Relaxed point defects in HfZr3O8 (P1)

Each is one defect in a periodic cell, named by the atoms that it adds and removes. Nearby atoms may have rearranged, and its site needn't be the most stable one. Unless it was free, the lattice is the bulk crystal's, which may come from another functional.

O in place of one Hf atom (Hf7O65Zr24, charge -2), loosely relaxed in r2SCAN:
96
Lattice="0.0025 0.0176 10.5525 -10.1232 0.0099 5.2756 -0.0261 -10.1681 5.2788" pbc="T T T"
O -1.139 -1.424 1.742
Zr -2.312 -0.02 2.637
Zr -0.01 -2.585 2.976
O -4.041 -0.733 3.555
O -1.384 -3.825 4.052
O -1.406 -6.332 4.226
O -6.385 -1.288 4.21
O -1.332 -1.285 4.299
O -4.052 -3.299 4.771
Hf -5.037 -5.126 5.285
Hf -5.059 -0.009 5.296
Hf -0.008 -0.024 5.304
Zr -2.275 -7.74 5.612
Zr -7.379 -2.627 5.565
Zr -2.352 -2.555 5.623
O -8.264 -0.644 5.894
O -3.376 -5.828 6.166
O -3.398 -0.743 6.189
O -6.011 -3.834 6.657
O -0.972 -3.838 6.678
O -1.051 -8.885 6.819
O -0.957 -6.355 6.827
O -6.059 -6.353 6.869
O -6.133 -1.266 6.85
O -0.925 -1.276 6.853
O -3.428 -8.349 7.384
O -3.346 -3.272 7.413
O -8.37 -3.168 7.37
Zr -7.432 -5.054 7.926
Zr -2.366 -5.136 7.897
Zr -2.303 -0.018 7.979
Zr -0.056 -7.71 8.226
Zr -5.066 -7.612 8.263
Zr -0.08 -2.59 8.301
Zr -5.044 -2.512 8.267
O -9.216 -5.562 8.702
O -4.073 -5.793 8.821
O -9.125 -0.678 8.766
O -4.138 -0.654 8.777
O -6.46 -8.889 9.338
O -1.344 -3.916 9.335
O -6.423 -3.782 9.31
O -1.563 -1.422 9.32
O -1.402 -8.951 9.392
O -1.385 -6.417 9.48
O -6.443 -6.302 9.519
O -6.45 -1.239 9.541
O -4.093 -8.38 10.035
O -9.167 -7.802 10.046
O -4.063 -3.247 10.04
O -9.143 -3.216 10.075
Hf -10.119 -5.106 10.532
Hf -0.028 -5.143 10.544
Hf -5.061 -5.045 10.566
Zr -2.378 -7.671 10.911
Zr -7.447 -7.566 10.913
Zr -7.436 -2.537 10.92
Zr -2.297 -2.492 10.898
O -3.391 -5.8 11.424
O -8.385 -5.633 11.435
O -3.388 -0.698 11.421
O -8.441 -0.684 11.522
O -0.949 -3.87 11.936
O -6.041 -3.791 11.943
O -6.025 -8.906 11.969
O -0.994 -8.944 11.956
O -0.994 -6.389 12.11
O -6.01 -1.24 12.132
O -6.054 -6.322 12.155
O -8.388 -8.295 12.69
O -3.378 -8.311 12.655
O -3.36 -3.296 12.666
O -8.396 -3.17 12.728
Zr -7.443 -10.116 13.229
Zr -7.453 -5.061 13.221
Zr -2.354 -5.104 13.188
Zr -5.057 -7.626 13.536
Zr -5.016 -2.536 13.523
Zr -0.033 -7.635 13.596
O -9.137 -5.816 14.078
O -4.075 -5.782 14.082
O -9.085 -0.702 14.218
O -1.463 -8.827 14.539
O -6.46 -8.889 14.601
O -6.387 -3.818 14.589
O -6.43 -6.343 14.81
O -9.141 -8.374 15.316
O -4.091 -8.343 15.321
O -9.105 -3.323 15.302
O -9.447 -0.441 15.644
Hf -5.068 -10.146 15.826
Zr -7.464 -7.604 16.178
O -8.431 -5.771 16.699
O -6.075 -8.892 17.225
O -8.423 -8.324 17.973
Zr -7.356 -10.13 18.461

O in place of one Hf atom (Hf7O65Zr24, charge -4), loosely relaxed in r2SCAN:
96
Lattice="0.0025 0.0176 10.5525 -10.1232 0.0099 5.2756 -0.0261 -10.1681 5.2788" pbc="T T T"
O -1.417 -1.479 1.867
O -4.035 -0.731 3.566
O -1.356 -3.773 3.975
O -1.385 -6.292 4.242
O -6.329 -1.266 4.275
O -1.284 -1.244 4.33
O -4.016 -3.283 4.743
Hf -5.068 -5.05 5.279
Hf -5.043 -0.002 5.316
Zr -7.582 -2.438 5.55
Zr -2.286 -7.699 5.609
Zr -2.32 -2.523 5.588
O -3.395 -5.785 6.15
O -9.376 -1.418 6.088
O -8.232 -0.5 6.081
O -3.352 -0.708 6.175
O -6.04 -3.788 6.611
O -0.995 -3.815 6.625
O -1.075 -8.883 6.793
O -0.972 -6.338 6.828
O -6.064 -6.331 6.872
O -6.019 -1.231 6.883
O -0.912 -1.248 6.861
O -3.444 -8.298 7.374
O -8.318 -3.247 7.407
O -3.343 -3.241 7.394
Zr -2.4 -10.117 7.95
Zr -2.371 -5.105 7.883
Zr -7.428 -5.049 7.902
Zr -2.303 -0.01 7.988
Zr -10.076 -2.446 8.144
Zr -0.048 -7.719 8.203
Zr -5.048 -2.516 8.228
Zr -5.103 -7.61 8.263
Zr -0.011 -2.52 8.315
O -9.182 -5.636 8.725
O -9.118 -0.626 8.728
O -4.081 -5.77 8.803
O -4.119 -0.641 8.782
O -6.455 -8.891 9.339
O -1.344 -3.891 9.311
O -6.408 -3.786 9.292
O -1.535 -1.376 9.348
O -1.399 -8.923 9.392
O -1.405 -6.407 9.469
O -6.432 -6.31 9.534
O -6.429 -1.227 9.523
O -4.075 -8.376 10.014
O -9.144 -7.949 10.013
O -9.127 -3.206 9.99
O -4.064 -3.247 10.024
Hf -0.034 -5.162 10.504
Hf -10.113 -5.04 10.509
Hf -5.067 -5.037 10.564
Hf -10.111 0.016 10.594
Zr -2.382 -7.654 10.914
Zr -7.468 -7.586 10.917
Zr -7.44 -2.531 10.887
Zr -2.331 -2.473 10.867
O -3.403 -5.812 11.412
O -8.421 -5.688 11.409
O -8.395 -0.674 11.382
O -3.447 -0.664 11.411
O -6.057 -3.782 11.907
O -0.919 -3.825 11.865
O -6.032 -8.887 11.964
O -0.995 -8.915 11.96
O -1.018 -6.361 12.118
O -6.073 -6.296 12.174
O -6.05 -1.24 12.159
O -3.4 -8.308 12.644
O -8.453 -3.272 12.588
O -3.416 -3.342 12.618
O -8.371 -8.265 12.712
Zr -2.344 -5.053 13.181
Zr -7.497 -5.032 13.23
Zr -7.425 -0.007 13.241
Zr -7.379 -10.11 13.259
Zr -5.05 -7.572 13.543
Zr -5.036 -2.525 13.513
Zr -0.024 -7.622 13.598
O -9.147 -5.902 14.049
O -8.896 -0.991 14.046
O -4.051 -5.772 14.077
O -1.483 -8.783 14.527
O -6.373 -3.779 14.527
O -6.439 -8.836 14.609
O -6.431 -6.301 14.832
O -8.998 -3.56 15.155
O -9.141 -8.36 15.314
O -4.082 -8.32 15.314
Hf -5.089 -10.114 15.836
Zr -7.46 -7.604 16.184
O -8.475 -5.838 16.721
O -6.067 -8.861 17.219
O -8.453 -8.369 17.958

O in place of one Hf atom (Hf7O65Zr24, charge -6), loosely relaxed in r2SCAN:
96
Lattice="0.0025 0.0176 10.5525 -10.1232 0.0099 5.2756 -0.0261 -10.1681 5.2788" pbc="T T T"
O -1.763 -1.656 2.153
O -4.11 -0.744 3.582
O -1.37 -3.787 3.974
O -1.381 -6.317 4.226
O -6.424 -1.327 4.185
O -1.229 -1.229 4.391
O -4.002 -3.274 4.749
Hf -5.065 -5.045 5.27
Hf -5.198 -0.058 5.336
Zr -8.089 -1.926 5.521
Zr -2.256 -7.736 5.61
Zr -2.31 -2.526 5.584
O -3.377 -5.791 6.145
O -9.855 -1.551 6.202
O -3.403 -0.713 6.166
O -0.948 -3.833 6.6
O -1.067 -8.922 6.839
O -0.967 -6.363 6.82
O -5.797 -3.926 6.789
O -6.105 -6.391 6.88
O -6.102 -1.32 6.864
O -0.904 -1.245 6.866
O -8.287 -3.187 7.287
O -3.434 -8.27 7.378
O -3.25 -3.209 7.409
Zr -7.411 -4.989 7.84
Zr -2.37 -5.111 7.865
Zr -2.472 -10.087 8.028
Zr -2.322 -0.021 7.965
Zr -10.107 -2.396 8.094
Zr -0.044 -7.703 8.222
Zr -5.044 -2.556 8.21
Zr -5.107 -7.604 8.283
Zr -0.038 -2.571 8.274
O -9.175 -5.606 8.666
O -9.087 -0.579 8.713
O -4.141 -0.616 8.75
O -4.072 -5.773 8.804
O -6.419 -8.91 9.307
O -1.325 -3.905 9.287
O -6.415 -3.805 9.309
O -1.57 -1.399 9.301
O -1.382 -8.924 9.413
O -1.396 -6.412 9.467
O -6.424 -1.254 9.501
O -6.413 -6.355 9.565
O -9.104 -3.22 9.932
O -4.05 -8.432 10.001
O -9.2 -7.815 10.046
O -4.029 -3.241 10.019
Hf -10.074 -5.071 10.461
Hf -0.018 -5.145 10.498
Hf -5.067 -5.056 10.582
Zr -7.432 -2.561 10.847
Zr -7.478 -7.709 10.936
Zr -2.393 -7.673 10.917
Zr -2.287 -2.427 10.892
O -7.814 -10.007 11.193
O -3.404 -5.863 11.395
O -8.4 -5.665 11.394
O -8.388 -0.692 11.417
O -3.39 -0.584 11.364
O -0.982 -3.882 11.859
O -6.087 -3.797 11.869
O -0.98 -8.933 11.964
O -5.809 -8.838 12.066
O -0.99 -6.385 12.106
O -6.012 -1.263 12.113
O -6.062 -6.305 12.177
O -3.503 -3.453 12.571
O -8.435 -3.243 12.582
O -3.298 -8.261 12.693
O -8.305 -8.115 12.816
Zr -7.359 -10.052 13.195
Zr -7.48 -5.059 13.207
Zr -2.332 -5.07 13.166
Zr -7.391 -0.061 13.223
Zr -5.048 -2.574 13.51
Zr -5.011 -7.574 13.566
Zr -0.03 -7.63 13.583
O -9.167 -5.855 14.039
O -4.019 -5.791 14.088
O -8.918 -1.005 14.15
O -6.259 -3.912 14.449
O -1.447 -8.826 14.545
O -6.43 -8.861 14.638
O -6.421 -6.353 14.844
O -9.005 -3.515 15.126
O -9.145 -8.334 15.344
O -4.067 -8.326 15.33
Hf -5.092 -10.146 15.814
Hf -10.108 -10.139 15.89
Zr -7.433 -7.625 16.198
O -8.455 -5.833 16.689
O -6.059 -8.904 17.231
O -8.451 -8.409 17.992

O in place of one Hf atom (Hf7O65Zr24, charge -1, atomic moments summing to 0.9 μB), loosely relaxed in r2SCAN:
96
Lattice="0.0025 0.0176 10.5525 -10.1232 0.0099 5.2756 -0.0261 -10.1681 5.2788" pbc="T T T"
O -1.118 -1.413 1.722
Zr -2.306 -0.025 2.638
Zr -0.01 -2.587 2.974
O -4.056 -0.741 3.557
O -1.381 -3.83 4.049
O -1.394 -6.344 4.219
O -6.438 -1.269 4.226
O -1.328 -1.287 4.296
O -4.055 -3.3 4.769
O -9.414 -0.172 5.016
Hf -5.03 -5.128 5.289
Hf -5.059 -0.005 5.289
Hf -0.007 -0.024 5.305
Zr -7.374 -2.664 5.548
Zr -2.259 -7.747 5.611
Zr -2.361 -2.555 5.621
O -8.518 -0.687 5.894
O -3.376 -5.838 6.168
O -3.42 -0.759 6.199
O -6.011 -3.836 6.653
O -0.976 -3.84 6.678
O -1.035 -8.9 6.813
O -0.951 -6.36 6.822
O -6.063 -6.353 6.879
O -6.217 -1.262 6.851
O -0.932 -1.276 6.856
O -3.407 -8.349 7.393
O -3.349 -3.275 7.413
O -8.378 -3.175 7.358
Zr -7.428 -5.058 7.936
Zr -2.371 -5.147 7.892
Zr -2.301 -0.022 7.984
Zr -0.049 -7.712 8.226
Zr -5.051 -7.607 8.268
Zr -0.107 -2.618 8.279
Zr -5.048 -2.508 8.257
O -9.185 -5.639 8.737
O -4.067 -5.799 8.824
O -9.112 -0.701 8.774
O -4.138 -0.654 8.774
O -6.466 -8.883 9.342
O -1.352 -3.923 9.329
O -6.42 -3.773 9.302
O -1.523 -1.414 9.34
O -1.392 -8.954 9.389
O -1.381 -6.42 9.475
O -6.428 -6.295 9.528
O -6.444 -1.228 9.556
O -4.09 -8.388 10.043
O -4.066 -3.24 10.032
O -9.161 -7.89 10.052
O -9.132 -3.241 10.066
Hf -10.124 -5.11 10.53
Hf -0.032 -5.143 10.543
Hf -5.049 -5.03 10.565
Zr -2.374 -7.668 10.901
Zr -7.408 -7.563 10.92
Zr -7.439 -2.539 10.919
Zr -2.295 -2.497 10.894
O -3.388 -5.801 11.425
O -8.397 -5.662 11.44
O -3.371 -0.7 11.422
O -8.447 -0.694 11.54
O -0.952 -3.87 11.938
O -6.05 -3.791 11.942
O -6.033 -8.912 11.967
O -0.988 -8.942 11.956
O -0.988 -6.387 12.106
O -5.998 -1.236 12.134
O -6.054 -6.326 12.159
O -8.394 -8.325 12.667
O -3.362 -8.311 12.662
O -3.367 -3.296 12.665
O -8.4 -3.162 12.737
Zr -7.454 -5.065 13.217
Zr -2.351 -5.106 13.187
Zr -7.425 -10.094 13.294
Zr -5.035 -7.615 13.538
Zr -5.015 -2.537 13.526
Zr -0.04 -7.645 13.571
O -9.126 -5.816 14.085
O -4.071 -5.783 14.084
O -9.127 -0.62 14.259
O -1.43 -8.849 14.546
O -6.439 -8.873 14.612
O -6.396 -3.815 14.595
O -6.421 -6.336 14.815
O -9.118 -8.396 15.3
O -4.071 -8.353 15.32
O -9.13 -3.292 15.299
Hf -5.048 -10.148 15.83
Zr -7.466 -7.584 16.176
O -8.432 -5.759 16.701
O -6.064 -8.888 17.227
O -8.422 -8.331 17.961
Zr -7.321 -10.111 18.426

O in place of one Hf atom (Hf7O65Zr24, charge -3, atomic moments summing to 0.9 μB), loosely relaxed in r2SCAN:
96
Lattice="0.0025 0.0176 10.5525 -10.1232 0.0099 5.2756 -0.0261 -10.1681 5.2788" pbc="T T T"
O -1.215 -1.44 1.78
Zr -2.339 -0.001 2.651
Zr -0.013 -2.577 2.971
O -4.05 -0.734 3.559
O -1.385 -3.819 4.037
O -1.395 -6.324 4.231
O -6.384 -1.286 4.256
O -1.332 -1.277 4.298
O -4.049 -3.296 4.768
Hf -5.031 -5.115 5.279
Hf -5.06 -0.007 5.3
Hf 0 -0.021 5.297
Zr -2.288 -7.722 5.617
Zr -7.377 -2.619 5.564
Zr -2.341 -2.548 5.621
O -9.554 -0.553 5.661
O -8.244 -0.659 6.063
O -3.371 -5.813 6.165
O -3.393 -0.732 6.188
O -6.015 -3.83 6.643
O -0.981 -3.829 6.657
O -1.086 -8.864 6.83
O -0.953 -6.342 6.83
O -0.94 -1.27 6.823
O -6.059 -6.344 6.868
O -6.086 -1.265 6.865
O -3.454 -8.351 7.378
O -3.343 -3.261 7.412
O -8.373 -3.169 7.367
Zr -7.44 -5.055 7.919
Zr -2.346 -5.108 7.907
Zr -2.297 -0.018 7.979
Zr -0.048 -7.71 8.223
Zr -5.097 -7.627 8.256
Zr -5.032 -2.501 8.261
O -9.211 -5.581 8.711
O -9.145 -0.675 8.72
O -4.069 -5.792 8.809
O -4.131 -0.634 8.782
O -6.471 -8.9 9.342
O -1.327 -3.89 9.339
O -6.417 -3.782 9.295
O -1.567 -1.397 9.332
O -1.407 -8.941 9.393
O -1.383 -6.406 9.476
O -6.446 -6.307 9.515
O -6.421 -1.243 9.529
O -4.093 -8.376 10.031
O -9.155 -7.862 10.033
O -4.056 -3.253 10.034
O -9.141 -3.222 10.051
Hf -10.121 -5.091 10.54
Hf -5.057 -5.051 10.55
Hf -0.022 -5.135 10.525
Zr -2.374 -7.665 10.906
Zr -7.447 -7.591 10.911
Zr -7.43 -2.535 10.903
Zr -2.3 -2.493 10.884
O -8.383 -0.666 11.346
O -3.385 -5.797 11.415
O -8.392 -5.669 11.42
O -3.413 -0.701 11.427
O -0.937 -3.862 11.93
O -6.029 -3.8 11.927
O -6.02 -8.912 11.98
O -0.99 -8.938 11.956
O -0.993 -6.384 12.108
O -6.048 -6.327 12.147
O -6.039 -1.251 12.151
O -8.385 -8.3 12.691
O -3.374 -8.299 12.651
O -3.37 -3.307 12.66
O -8.396 -3.233 12.666
Zr -7.452 -5.065 13.203
Zr -2.348 -5.099 13.18
Zr -7.436 0.004 13.206
Zr -7.418 -10.129 13.263
Zr -5.055 -7.622 13.54
Zr -5.023 -2.531 13.514
Zr -0.036 -7.648 13.6
Zr -10.12 -2.476 13.587
O -9.042 -0.8 13.922
O -9.126 -5.836 14.071
O -4.062 -5.784 14.079
O -1.479 -8.813 14.544
O -6.453 -8.873 14.612
O -6.38 -3.815 14.568
O -6.419 -6.336 14.809
O -9.146 -8.362 15.305
O -4.089 -8.332 15.32
O -9.063 -3.364 15.284
Hf -5.082 -10.135 15.849
Zr -7.459 -7.607 16.178
O -8.429 -5.765 16.697
O -6.075 -8.874 17.212
O -8.434 -8.309 17.954

O in place of one Hf atom (Hf7O65Zr24, charge -5, atomic moments summing to 0.9 μB), loosely relaxed in r2SCAN:
96
Lattice="0.0025 0.0176 10.5525 -10.1232 0.0099 5.2756 -0.0261 -10.1681 5.2788" pbc="T T T"
O -1.307 -1.457 1.806
O -4.012 -0.759 3.567
O -1.357 -3.768 3.965
O -1.426 -6.296 4.227
O -6.291 -1.29 4.189
O -1.309 -1.241 4.327
O -4.027 -3.307 4.748
Hf -5.073 -0.001 5.309
Hf -0.001 -0.002 5.346
Zr -7.799 -2.092 5.413
Zr -2.285 -7.719 5.61
Zr -2.344 -2.528 5.582
O -3.423 -5.816 6.147
O -3.376 -0.696 6.175
O -0.993 -3.826 6.603
O -8.948 -1.056 6.636
O -5.902 -3.903 6.748
O -1.052 -8.872 6.817
O -6.1 -6.403 6.828
O -0.992 -6.336 6.823
O -6.115 -1.313 6.812
O -0.927 -1.252 6.879
O -8.377 -3.309 7.297
O -3.425 -8.334 7.368
O -3.312 -3.214 7.399
Zr -7.438 -5.055 7.842
Zr -2.383 -10.161 7.941
Zr -2.396 -5.097 7.862
Zr -2.317 -0.017 8.001
Zr -0.078 -7.684 8.236
Zr -5.082 -7.612 8.225
Zr -5.104 -2.566 8.214
Zr -10.024 -2.434 8.175
Zr -0.041 -2.578 8.292
O -9.216 -5.606 8.682
O -4.1 -5.779 8.787
O -4.123 -0.668 8.76
O -9.073 -0.648 8.97
O -6.374 -8.886 9.267
O -1.37 -3.904 9.284
O -6.465 -3.824 9.319
O -1.415 -8.931 9.399
O -1.498 -1.38 9.366
O -6.457 -6.354 9.503
O -1.417 -6.403 9.475
O -6.431 -1.289 9.499
O -4.071 -8.371 10.018
O -9.228 -7.805 10.039
O -4.085 -3.278 10.009
O -9.133 -3.224 10.002
Hf -0.047 -5.153 10.535
Hf -10.106 -5.078 10.485
Hf -5.105 -5.085 10.547
Hf -5.094 -0.002 10.515
O -7.724 -9.925 10.943
Zr -7.486 -7.667 10.888
Zr -2.4 -7.66 10.923
Zr -7.441 -2.548 10.887
Zr -2.347 -2.489 10.863
O -3.414 -5.801 11.399
O -8.414 -5.681 11.399
O -3.441 -0.687 11.405
O -8.435 -0.709 11.517
O -6.055 -3.811 11.907
O -0.987 -3.846 11.859
O -5.877 -8.877 12.039
O -1.007 -8.912 11.984
O -1.026 -6.358 12.115
O -6.076 -6.34 12.131
O -6.046 -1.275 12.134
O -8.445 -3.29 12.625
O -3.406 -3.315 12.625
O -3.348 -8.272 12.684
O -8.372 -8.198 12.759
Zr -7.509 -10.121 13.076
Zr -7.469 -5.089 13.193
Zr -2.364 -5.054 13.181
Zr -7.4 -0.036 13.238
Zr -5.05 -2.571 13.518
Zr -5.068 -7.623 13.559
Zr -0.047 -7.608 13.578
O -9.173 -5.817 14.054
O -4.084 -5.767 14.062
O -8.813 -1.111 14.226
O -1.469 -8.806 14.549
O -6.382 -3.835 14.523
O -6.49 -8.91 14.608
O -6.454 -6.359 14.803
O -4.093 -8.358 15.315
O -9.137 -3.429 15.263
O -9.194 -8.328 15.351
Hf -5.105 -5.052 15.824
Zr -7.457 -7.667 16.165
O -8.485 -5.875 16.69
O -6.075 -8.921 17.205
O -8.461 -8.409 17.999

O in place of one Hf atom (Hf7O65Zr24, charge -7, atomic moments summing to 0.7 μB), loosely relaxed in r2SCAN:
96
Lattice="0.0025 0.0176 10.5525 -10.1232 0.0099 5.2756 -0.0261 -10.1681 5.2788" pbc="T T T"
O -1.764 -1.657 2.147
O -4.098 -0.744 3.574
O -1.362 -3.782 3.983
O -1.38 -6.313 4.235
O -6.406 -1.326 4.179
O -1.26 -1.213 4.402
O -3.997 -3.28 4.751
Hf -5.065 -5.058 5.264
Hf -5.166 -0.053 5.323
Zr -2.258 -7.733 5.614
Zr -2.299 -2.529 5.586
Zr -8.029 -1.884 5.613
O -3.37 -5.79 6.146
O -9.862 -1.529 6.213
O -3.376 -0.698 6.16
O -0.943 -3.829 6.612
O -1.064 -8.916 6.84
O -0.964 -6.36 6.825
O -5.8 -3.942 6.785
O -6.034 -1.331 6.803
O -6.087 -6.408 6.856
O -0.894 -1.245 6.88
O -8.334 -3.319 7.269
O -3.423 -8.268 7.378
O -3.255 -3.208 7.41
Zr -7.422 -5.019 7.826
Zr -2.358 -5.103 7.872
Zr -2.457 -10.092 8.026
Zr -2.32 -0.021 7.967
Zr -10.058 -2.325 8.066
Zr -0.042 -7.702 8.236
Zr -5.058 -2.564 8.202
Zr -5.097 -7.61 8.271
Zr -0.012 -2.559 8.314
O -9.178 -5.628 8.678
O -4.139 -0.629 8.746
O -4.07 -5.769 8.798
O -9.183 -0.471 8.755
O -6.395 -8.911 9.29
O -1.332 -3.894 9.291
O -6.419 -3.827 9.308
O -1.577 -1.392 9.312
O -1.4 -8.908 9.422
O -1.392 -6.397 9.476
O -6.43 -1.287 9.483
O -6.405 -6.374 9.559
O -9.101 -3.199 9.93
O -4.044 -8.415 10.002
O -9.202 -7.827 10.045
O -4.042 -3.245 10.019
Hf -10.078 -5.054 10.458
Hf -5.084 0.008 10.518
Hf -5.073 -5.067 10.576
Zr -7.426 -2.565 10.843
Zr -7.474 -7.721 10.923
Zr -2.39 -7.66 10.926
Zr -2.302 -2.435 10.894
O -7.801 -9.952 11.128
O -3.402 -5.851 11.394
O -8.396 -5.653 11.382
O -8.38 -0.686 11.413
O -3.404 -0.585 11.365
O -1.007 -3.882 11.852
O -6.084 -3.806 11.87
O -0.986 -8.92 11.977
O -5.809 -8.848 12.062
O -0.996 -6.377 12.123
O -6.014 -1.278 12.107
O -6.057 -6.312 12.171
O -3.509 -3.447 12.578
O -8.427 -3.243 12.595
O -3.31 -8.261 12.694
O -8.314 -8.101 12.805
Zr -7.42 -10.087 13.116
Zr -7.482 -5.067 13.202
Zr -2.329 -5.058 13.178
Zr -7.392 -0.067 13.233
Zr -5.056 -2.575 13.516
Zr -5.035 -7.598 13.574
Zr -0.027 -7.629 13.588
O -9.175 -5.837 14.033
O -4.02 -5.805 14.088
O -8.916 -0.986 14.154
O -6.257 -3.922 14.449
O -1.454 -8.82 14.548
O -6.444 -8.89 14.652
O -6.428 -6.364 14.833
O -9.014 -3.496 15.165
O -4.071 -8.335 15.333
O -9.17 -8.3 15.367
Hf -10.123 -5.114 15.789
Hf -10.114 -10.132 15.897
Zr -7.424 -7.659 16.188
O -8.457 -5.876 16.685
O -6.048 -8.921 17.239
O -8.445 -8.416 17.996

O in place of one Hf atom (Hf7O65Zr24, charge +1, atomic moments summing to 0.8 μB), loosely relaxed in r2SCAN:
96
Lattice="0.0025 0.0176 10.5525 -10.1232 0.0099 5.2756 -0.0261 -10.1681 5.2788" pbc="T T T"
O -1.111 -1.381 1.728
Zr -2.356 -0.083 2.684
Zr -0.014 -2.58 2.983
O -4.1 -0.736 3.564
O -1.36 -3.839 4.05
O -1.404 -6.32 4.18
O -6.483 -1.264 4.235
O -1.361 -1.285 4.296
O -4.061 -3.301 4.755
O -9.355 -0.132 4.996
Hf -5.031 -5.118 5.284
Hf -5.091 -0.023 5.31
Hf -0.009 -0.029 5.288
Zr -2.33 -7.668 5.509
Zr -7.377 -2.685 5.56
Zr -2.369 -2.577 5.626
O -8.603 -0.759 5.898
O -3.365 -5.823 6.146
O -3.45 -0.784 6.207
O -0.963 -3.856 6.676
O -6.004 -3.839 6.662
O -1.126 -8.907 6.773
O -0.949 -6.384 6.827
O -0.944 -1.276 6.844
O -6.041 -6.355 6.893
O -6.255 -1.255 6.854
O -3.264 -8.305 7.403
O -3.344 -3.292 7.411
O -8.402 -3.234 7.361
Zr -2.348 -5.155 7.896
Zr -7.377 -5.066 7.936
Zr -2.316 -0.027 7.963
Zr -5.035 -2.5 8.249
Zr -5.02 -7.611 8.289
Zr -0.112 -2.618 8.264
O -9.102 -5.826 8.81
O -4.033 -5.82 8.828
O -9.104 -0.729 8.791
O -4.138 -0.645 8.78
O -1.361 -8.943 9.341
O -1.347 -3.915 9.327
O -6.4 -3.777 9.296
O -1.526 -1.402 9.33
O -6.486 -8.87 9.368
O -1.358 -6.403 9.501
O -6.37 -6.302 9.53
O -6.445 -1.236 9.557
O -4.087 -8.422 10.029
O -9.11 -3.311 10.043
O -4.052 -3.23 10.021
O -9.22 -7.697 10.052
Hf -10.123 -5.137 10.554
Hf -0.024 -5.113 10.559
Hf -5.02 -5 10.562
Hf -5.035 -0.004 10.56
Zr -2.393 -7.654 10.881
Zr -7.446 -2.545 10.917
Zr -2.293 -2.473 10.886
Zr -7.337 -7.524 10.952
O -3.389 -5.801 11.425
O -3.389 -0.701 11.446
O -8.378 -5.668 11.471
O -8.458 -0.702 11.546
O -1.007 -8.931 11.92
O -6.053 -3.795 11.945
O -0.958 -3.844 11.941
O -6.039 -8.896 11.987
O -0.993 -6.359 12.101
O -6.005 -1.242 12.131
O -6.048 -6.328 12.165
O -8.471 -8.384 12.575
O -3.364 -8.304 12.658
O -3.372 -3.274 12.663
O -8.405 -3.174 12.729
Zr -2.372 -5.074 13.182
Zr -7.447 -5.049 13.228
Zr -7.426 -10.097 13.325
Zr -5.035 -7.617 13.546
Zr -0.082 -7.643 13.474
Zr -5.034 -2.547 13.519
Zr -10.129 -7.646 13.557
O -9.113 -5.84 14.109
O -4.064 -5.798 14.092
O -9.148 -0.587 14.246
O -1.419 -8.831 14.528
O -6.447 -8.874 14.626
O -6.396 -3.814 14.602
O -6.42 -6.335 14.822
O -9.092 -8.397 15.29
O -4.091 -8.349 15.33
O -9.125 -3.292 15.285
Zr -7.444 -7.582 16.195
O -8.431 -5.763 16.731
O -6.018 -8.882 17.263
O -8.428 -8.344 17.959
Zr -7.317 -10.112 18.422

O in place of one Zr atom (Hf8O65Zr23, charge -2), loosely relaxed in r2SCAN:
96
Lattice="0.0025 0.0176 10.5525 -10.1232 0.0099 5.2756 -0.0261 -10.1681 5.2788" pbc="T T T"
O -0.976 -1.273 1.605
Zr -2.398 -0.049 2.65
O -4.064 -0.766 3.539
O -1.328 -3.818 4.049
O -1.405 -6.338 4.239
O -6.444 -1.295 4.199
O -1.349 -1.268 4.249
O -3.989 -3.314 4.74
Hf -5.065 -0.055 5.247
Hf -0.097 -5.057 5.271
Zr -2.42 -7.632 5.607
Zr -7.367 -2.635 5.577
Zr -2.364 -2.527 5.62
O -8.427 -0.726 6.135
O -3.405 -5.809 6.18
O -3.369 -0.71 6.165
O -1.023 -8.908 6.669
O -6.005 -3.875 6.734
O -0.927 -3.789 6.696
O -1.028 -6.355 6.837
O -6.021 -1.338 6.817
O -6.079 -6.375 6.923
O -0.956 -1.204 6.859
O -3.373 -8.35 7.407
O -8.39 -3.251 7.41
O -3.316 -3.262 7.397
Zr -7.422 -5.123 7.942
Zr -7.394 -0.074 7.902
Zr -2.367 -5.097 7.95
Zr -0.038 -7.703 8.199
Zr -5.096 -7.662 8.262
Zr -5.048 -2.6 8.269
Zr -10.087 -2.523 8.267
O -4.039 -5.854 8.849
O -9.139 -0.693 8.787
O -4.047 -0.74 8.797
O -9.124 -5.779 8.911
O -6.45 -8.95 9.327
O -1.402 -8.914 9.304
O -6.409 -3.875 9.323
O -1.375 -3.816 9.337
O -6.482 -6.375 9.503
O -1.266 -6.354 9.514
O -6.409 -1.322 9.483
O -1.342 -1.248 9.531
O -4.071 -8.407 10.045
O -4.033 -3.287 10.008
O -9.156 -8.275 10.108
O -9.099 -3.277 10.089
Hf -0.027 -10.114 10.55
Hf -5.064 -0.012 10.54
Hf -10.133 -10.134 10.586
Hf -5.119 -5.115 10.606
Zr -7.344 -7.684 10.937
Zr -2.388 -7.593 10.899
Zr -7.37 -2.547 10.945
Zr -2.369 -2.542 10.888
O -8.329 -0.419 11.282
O -3.309 -5.731 11.405
O -3.348 -0.687 11.412
O -8.503 -5.796 11.573
O -0.996 -8.858 11.931
O -5.967 -3.766 11.89
O -0.946 -3.8 11.947
O -6.062 -9.008 11.957
O -5.867 -6.498 11.952
O -5.959 -1.237 12.092
O -0.961 -6.316 12.167
O -8.415 -8.373 12.678
O -3.357 -8.291 12.68
O -3.325 -3.222 12.68
O -8.279 -2.492 12.752
O -8.183 -5.336 12.954
Zr -7.451 -0.078 13.146
Zr -2.395 -10.128 13.211
Zr -2.381 -5.068 13.196
Zr -5.144 -7.57 13.533
Zr -5.156 -2.655 13.523
Zr -10.081 -2.442 13.552
O -9.264 -5.737 13.846
O -4.057 -5.785 14.073
O -9.211 -0.491 14.086
O -6.456 -8.966 14.582
O -1.374 -8.873 14.599
O -6.371 -3.809 14.731
O -6.281 -6.498 14.946
O -4.052 -8.416 15.293
O -9.182 -8.269 15.277
O -9.14 -3.237 15.305
Hf -5.111 -5.092 15.819
Hf -10.13 -5.01 15.853
Zr -7.428 -7.664 16.162
O -8.441 -5.747 16.666
O -6.031 -8.903 17.225
O -8.397 -8.256 17.997
Zr -10.11 -7.611 18.841
